Relaxed structures: P-3m1 MgAl2C2(10-11) on Pnma Sr2Ge(001)

4 cells of MgAl2C2(10-11) on 2 of Sr2Ge(001), with [01-1-1] along [100]; the film is strained by −0.9% and −3.2% in the plane and +2.1% along its normal. The learned potential PET-MAD placed the film on the substrate, for up to three pairs of terminations. DFT then relaxed up to 6 Å on each side of the interface, with the rest of the substrate held and the rest of the film rigid, and the same atoms of each slab alone.

The interface (56 Al, 56 C, 20 Ge, 28 Mg and 40 Sr atoms), relaxed in r2SCAN+rVV10:
200
Lattice="0 8.1103 0 -10.2805 0 0 0 0 56" pbc="T T F"
Sr -6.424 3.68 7.318
Sr -1.284 3.68 7.318
Sr -9.003 7.034 7.96
Sr -3.863 7.034 7.96
Ge -8.999 2.035 8.116
Ge -3.858 2.035 8.116
Sr -6.429 1.112 9.717
Sr -1.289 1.112 9.717
Ge -6.433 6.03 9.755
Ge -1.293 6.03 9.755
Sr -8.998 3.962 10.566
Sr -3.858 3.962 10.566
Sr -8.995 7.96 12.006
Sr -3.855 7.96 12.006
Ge -6.425 2.056 12.708
Ge -1.285 2.056 12.708
Sr -6.425 5.287 12.93
Sr -1.285 5.287 12.93
Sr -8.995 2.823 14.435
Sr -3.855 2.823 14.435
Ge -8.995 6.054 14.657
Ge -3.855 6.054 14.657
Sr -6.425 0.151 15.359
Sr -1.285 0.151 15.359
Sr -6.425 4.206 16.79
Sr -1.285 4.206 16.79
Ge -8.995 1.999 17.493
Ge -3.855 1.999 17.493
Sr -8.995 6.878 17.714
Sr -3.855 6.878 17.714
Sr -6.425 1.232 19.22
Sr -1.285 1.232 19.22
Ge -6.425 6.111 19.441
Ge -1.285 6.111 19.441
Sr -8.995 3.904 20.143
Sr -3.855 3.904 20.143
Sr -8.995 7.96 21.575
Sr -3.855 7.96 21.575
Ge -6.425 2.056 22.277
Ge -1.285 2.056 22.277
Sr -6.425 5.287 22.499
Sr -1.285 5.287 22.499
Sr -8.995 2.823 24.004
Sr -3.855 2.823 24.004
Ge -8.995 6.054 24.226
Ge -3.855 6.054 24.226
Sr -1.376 0.151 24.858
Sr -6.33 0.111 24.99
Sr -6.366 4.386 26.203
Sr -1.338 3.945 26.35
Ge -3.793 1.892 26.964
Ge -9.056 2.034 27.123
Sr -9.183 7.022 27.235
Sr -3.645 6.924 27.373
Sr -6.45 1.216 28.651
Ge -6.348 6.28 28.674
Ge -1.395 5.603 29.065
Sr -8.707 4.324 29.32
Sr -4.093 3.795 29.435
Sr -1.161 1.151 29.458
Al -5.986 7.487 31.13
Al -0.875 3.99 31.21
Al -8.519 1.689 31.335
Al -3.187 5.952 31.292
C -6.64 1.306 31.75
C -9.268 3.471 31.82
C -1.986 2.327 31.952
C -4.122 7.509 32.004
Mg -4.235 1.729 32.088
Mg -6.766 4.005 32.09
C -4.497 4.315 32.105
Mg -9.504 6.055 32.131
C -9.684 0.28 32.203
C -1.514 5.532 32.203
C -7.127 6.223 32.336
Mg -1.664 7.875 32.342
Al -0.238 1.98 32.821
Al -2.737 3.959 32.918
Al -5.249 5.947 32.946
Al -7.845 7.935 32.887
Al -6.42 1.748 33.84
Al -8.999 3.812 33.853
Al -3.864 7.84 33.959
Al -1.276 5.807 34.063
C -4.609 1.445 34.612
C -7.178 3.443 34.571
C -9.724 5.479 34.654
Mg -7.391 5.9 34.676
C -2.029 7.547 34.656
Mg -9.952 7.993 34.732
C -7.615 0.257 34.843
Mg -2.261 1.864 34.846
C -10.2 2.273 34.82
Mg -4.817 3.849 34.755
C -2.495 4.247 34.947
C -5.047 6.309 34.922
Al -8.372 1.938 35.557
Al -0.648 3.928 35.61
Al -3.265 5.948 35.629
Al -5.83 8 35.593
Al -4.373 1.782 36.585
Al -6.929 3.819 36.561
Al -9.486 5.844 36.579
Al -1.79 7.862 36.595
C -2.549 1.443 37.29
C -5.119 3.47 37.29
C -7.689 5.498 37.29
C -10.259 7.525 37.29
Mg -0.202 1.856 37.42
Mg -2.772 3.883 37.42
Mg -5.342 5.911 37.42
Mg -7.912 7.939 37.42
C -5.566 0.24 37.552
C -8.136 2.267 37.552
C -0.426 4.295 37.552
C -2.996 6.322 37.552
Al -6.32 1.932 38.256
Al -8.89 3.959 38.256
Al -1.18 5.987 38.256
Al -3.75 8.014 38.256
Al -2.293 1.8 39.242
Al -4.863 3.827 39.242
Al -7.433 5.855 39.242
Al -10.003 7.882 39.242
C -0.478 1.462 39.947
C -3.048 3.49 39.947
C -5.618 5.518 39.947
C -8.188 7.545 39.947
Mg -8.411 1.876 40.077
Mg -0.701 3.903 40.077
Mg -3.271 5.931 40.077
Mg -5.841 7.958 40.077
C -3.495 0.26 40.209
C -6.065 2.287 40.209
C -8.635 4.315 40.209
C -0.925 6.342 40.209
Al -4.249 1.952 40.913
Al -6.819 3.979 40.913
Al -9.389 6.007 40.913
Al -1.679 8.034 40.913
Al -0.222 1.819 41.899
Al -2.792 3.847 41.899
Al -5.362 5.874 41.899
Al -7.932 7.902 41.899
C -8.687 1.482 42.604
C -0.977 3.51 42.604
C -3.547 5.537 42.604
C -6.117 7.565 42.604
Mg -6.34 1.895 42.734
Mg -8.91 3.923 42.734
Mg -1.2 5.951 42.734
Mg -3.77 7.978 42.734
C -1.424 0.279 42.866
C -3.994 2.307 42.866
C -6.564 4.335 42.866
C -9.134 6.362 42.866
Al -2.178 1.971 43.57
Al -4.748 3.999 43.57
Al -7.318 6.026 43.57
Al -9.888 8.054 43.57
Al -8.45 1.827 44.563
Al -0.739 3.854 44.563
Al -3.309 5.882 44.563
Al -5.88 7.91 44.563
C -6.624 1.504 45.227
C -9.194 3.532 45.227
C -1.483 5.559 45.227
C -4.053 7.587 45.227
Mg -4.279 1.91 45.352
Mg -6.849 3.937 45.352
Mg -9.419 5.965 45.352
Mg -1.708 7.993 45.352
C -9.644 0.293 45.529
C -1.933 2.321 45.529
C -4.504 4.348 45.529
C -7.074 6.376 45.529
Al -0.134 1.969 46.277
Al -2.704 3.997 46.277
Al -5.274 6.024 46.277
Al -7.844 8.052 46.277
Al -6.342 1.908 47.155
Al -8.912 3.935 47.155
Al -1.201 5.963 47.155
Al -3.772 7.99 47.155
C -4.588 1.49 47.931
C -7.158 3.517 47.931
C -9.728 5.545 47.931
C -2.018 7.572 47.931
C -7.6 0.302 48.249
Mg -2.285 1.821 48.206
C -10.171 2.33 48.249
Mg -4.855 3.848 48.206
C -2.46 4.357 48.249
Mg -7.425 5.876 48.206
C -5.03 6.385 48.249
Mg -9.995 7.903 48.206
Al -5.736 0.028 48.717
Al -8.306 2.055 48.717
Al -0.596 4.083 48.717
Al -3.166 6.11 48.717

The strained slab of P-3m1 MgAl2C2(10-11) alone (56 Al, 56 C and 28 Mg atoms), relaxed in r2SCAN+rVV10:
140
Lattice="0 8.1103 0 -10.2805 0 0 0 0 30.72" pbc="T T F"
Al -8.505 1.702 6.714
Al -0.795 3.73 6.714
Al -3.365 5.757 6.714
Al -5.935 7.785 6.714
C -6.638 1.43 7.188
Mg -4.241 1.936 7.244
C -9.208 3.458 7.188
Mg -6.811 3.964 7.244
C -1.498 5.485 7.188
Mg -9.381 5.991 7.244
C -4.068 7.513 7.188
Mg -1.671 8.019 7.244
C -9.655 0.236 7.504
C -1.944 2.264 7.504
C -4.515 4.291 7.504
C -7.085 6.319 7.504
Al -0.186 1.852 8.269
Al -2.756 3.88 8.269
Al -5.327 5.907 8.269
Al -7.897 7.935 8.269
Al -6.394 1.79 9.166
Al -8.964 3.817 9.166
Al -1.254 5.845 9.166
Al -3.824 7.873 9.166
C -4.597 1.432 9.913
C -7.167 3.459 9.913
C -9.737 5.487 9.913
C -2.027 7.515 9.913
Mg -2.251 1.844 10.087
Mg -4.821 3.871 10.087
Mg -7.391 5.899 10.087
Mg -9.961 7.926 10.087
C -7.613 0.227 10.195
C -10.184 2.255 10.195
C -2.473 4.282 10.195
C -5.043 6.31 10.195
Al -8.361 1.929 10.871
Al -0.65 3.956 10.871
Al -3.22 5.984 10.871
Al -5.79 8.012 10.871
Al -4.354 1.78 11.873
Al -6.924 3.808 11.873
Al -9.494 5.835 11.873
Al -1.783 7.863 11.873
C -2.535 1.447 12.572
C -5.105 3.475 12.572
C -7.676 5.503 12.572
C -10.246 7.53 12.572
Mg -0.188 1.861 12.703
Mg -2.758 3.888 12.703
Mg -5.328 5.916 12.703
Mg -7.898 7.944 12.703
C -5.553 0.245 12.834
C -8.123 2.272 12.834
C -0.412 4.3 12.834
C -2.982 6.327 12.834
Al -6.306 1.937 13.538
Al -8.876 3.964 13.538
Al -1.166 5.992 13.538
Al -3.736 8.019 13.538
Al -2.279 1.804 14.524
Al -4.849 3.832 14.524
Al -7.42 5.859 14.524
Al -9.99 7.887 14.524
C -0.464 1.467 15.229
C -3.034 3.495 15.229
C -5.604 5.522 15.229
C -8.175 7.55 15.229
Mg -8.397 1.88 15.36
Mg -0.687 3.908 15.36
Mg -3.257 5.936 15.36
Mg -5.827 7.963 15.36
C -3.481 0.265 15.491
C -6.052 2.292 15.491
C -8.622 4.32 15.491
C -0.911 6.347 15.491
Al -4.235 1.956 16.195
Al -6.805 3.984 16.195
Al -9.375 6.012 16.195
Al -1.665 8.039 16.195
Al -0.208 1.824 17.181
Al -2.778 3.852 17.181
Al -5.348 5.879 17.181
Al -7.919 7.907 17.181
C -8.674 1.487 17.886
C -0.963 3.515 17.886
C -3.533 5.542 17.886
C -6.103 7.57 17.886
Mg -6.326 1.9 18.016
Mg -8.896 3.928 18.016
Mg -1.186 5.955 18.016
Mg -3.756 7.983 18.016
C -1.41 0.284 18.148
C -3.98 2.312 18.148
C -6.551 4.339 18.148
C -9.121 6.367 18.148
Al -2.164 1.976 18.852
Al -4.734 4.004 18.852
Al -7.304 6.031 18.852
Al -9.874 8.059 18.852
Al -8.436 1.832 19.846
Al -0.726 3.859 19.846
Al -3.296 5.887 19.846
Al -5.866 7.915 19.846
C -6.61 1.509 20.509
C -9.18 3.537 20.509
C -1.47 5.564 20.509
C -4.04 7.592 20.509
Mg -4.265 1.915 20.634
Mg -6.835 3.942 20.634
Mg -9.405 5.97 20.634
Mg -1.695 7.997 20.634
C -9.63 0.298 20.811
C -1.92 2.325 20.811
C -4.49 4.353 20.811
C -7.06 6.381 20.811
Al -0.12 1.974 21.559
Al -2.69 4.002 21.559
Al -5.26 6.029 21.559
Al -7.83 8.057 21.559
Al -6.328 1.913 22.438
Al -8.898 3.94 22.438
Al -1.188 5.968 22.438
Al -3.758 7.995 22.438
C -4.574 1.495 23.214
C -7.144 3.522 23.214
C -9.715 5.55 23.214
C -2.004 7.577 23.214
C -7.587 0.307 23.531
Mg -2.271 1.825 23.488
C -10.157 2.335 23.531
Mg -4.841 3.853 23.488
C -2.446 4.362 23.531
Mg -7.412 5.881 23.488
C -5.017 6.39 23.531
Mg -9.982 7.908 23.488
Al -5.723 0.033 24
Al -8.293 2.06 24
Al -0.583 4.088 24
Al -3.153 6.115 24
